Relaxed crystal structures

YFeCoGe2 (I-4m2), relaxed in r2SCAN:
{"group": "I-4m2", "cell": {"a": 3.981, "c": 10.306}, "sites": [["Y", "2a", 0, 0, 0], ["Fe", "2c", 0, 0.5, 0.25], ["Co", "2d", 0, 0.5, 0.75], ["Ge", "4e", 0, 0, 0.3769]]}

LuFeCoGe2 (I-4m2), relaxed in r2SCAN:
{"group": "I-4m2", "cell": {"a": 3.877, "c": 10.565}, "sites": [["Lu", "2a", 0, 0, 0], ["Fe", "2c", 0, 0.5, 0.25], ["Co", "2d", 0, 0.5, 0.75], ["Ge", "4e", 0, 0, 0.3841]]}

CeFeCoGe2 (I-4m2), relaxed in r2SCAN:
{"group": "I-4m2", "cell": {"a": 4.118, "c": 10.183}, "sites": [["Ce", "2a", 0, 0, 0], ["Fe", "2c", 0, 0.5, 0.25], ["Co", "2d", 0, 0.5, 0.75], ["Ge", "4e", 0, 0, 0.3704]]}
